Relaxed structures from a DFT study of gaseous GaClI; name: chloroiodogallium

They can include metastable forms and fragments. An ion may have rearranged or come apart. Learned potentials proposed many of the starting structures.

The neutral form of GaClI (1 Cl, 1 Ga and 1 I atoms, doublet), relaxed in ωB97X-D3(BJ):
3
pbc="F F F"
Ga -0.643 -0.256 -0.384
Cl -1.096 0.911 1.372
I 1.739 -0.655 -0.989

The cation of GaClI (1 Cl, 1 Ga and 1 I atoms, charge +1, singlet), relaxed in ωB97X-D3(BJ):
3
pbc="F F F"
Ga -0.077 0.037 0.055
Cl -1.617 0.744 1.175
I 1.693 -0.781 -1.23

The anion of GaClI (1 Cl, 1 Ga and 1 I atoms, charge -1, singlet), relaxed in ωB97X-D3(BJ):
3
pbc="F F F"
Ga -0.849 -0.391 -0.602
Cl -1.044 0.86 1.368
I 1.893 -0.469 -0.766
